Relaxed structures from a DFT study of a stack of MoSe2, MoSe2 and WSe2 (bottom to top) in AbA BcB CaC stacking; sites lettered from the bottom, anions in capitals, strained to a common lattice

They can include metastable forms, forms that only their symmetry keeps from distorting, and reference structures, such as a clean host or a free molecule. Many lattices were held, and may come from another functional.

A free-standing sheet (2 Mo, 6 Se and 1 W atoms), relaxed in r2SCAN+rVV10:
9
Lattice="2.8601 -1.6513 0 2.8601 1.6513 0 0 0 31" pbc="T T F"
Se 0 0 7.257
Mo 1.907 0 8.917
Se 0 0 10.579
Se 1.907 0 13.827
Mo 3.813 0 15.488
Se 1.907 0 17.15
Se 3.813 0 20.414
W 0 0 22.081
Se 3.813 0 23.749

A free-standing sheet (2 Mo, 6 Se and 1 W atoms), relaxed in rev-vdW-DF2:
9
Lattice="2.8541 -1.6478 0 2.8541 1.6478 0 0 0 31" pbc="T T F"
Se 0 0 7.293
Mo 1.903 0 8.97
Se 0 0 10.65
Se 1.903 0 13.805
Mo 3.805 0 15.483
Se 1.903 0 17.164
Se 3.805 0 20.337
W 0 0 22.026
Se 3.805 0 23.714

A free-standing sheet (2 Mo, 6 Se and 1 W atoms), relaxed in optB86b-vdW:
9
Lattice="2.8518 -1.6465 0 2.8518 1.6465 0 0 0 31" pbc="T T F"
Se 0 0 7.279
Mo 1.901 0 8.957
Se 0 0 10.637
Se 1.901 0 13.804
Mo 3.802 0 15.483
Se 1.901 0 17.163
Se 3.802 0 20.35
W 0 0 22.039
Se 3.802 0 23.728

A free-standing sheet (2 Mo, 6 Se and 1 W atoms), relaxed in LDA:
9
Lattice="2.812 -1.6235 0 2.812 1.6235 0 0 0 31" pbc="T T F"
Se 0 0 7.453
Mo 1.875 0 9.113
Se 0 0 10.777
Se 1.875 0 13.817
Mo 3.749 0 15.478
Se 1.875 0 17.142
Se 3.749 0 20.209
W 0 0 21.883
Se 3.749 0 23.556
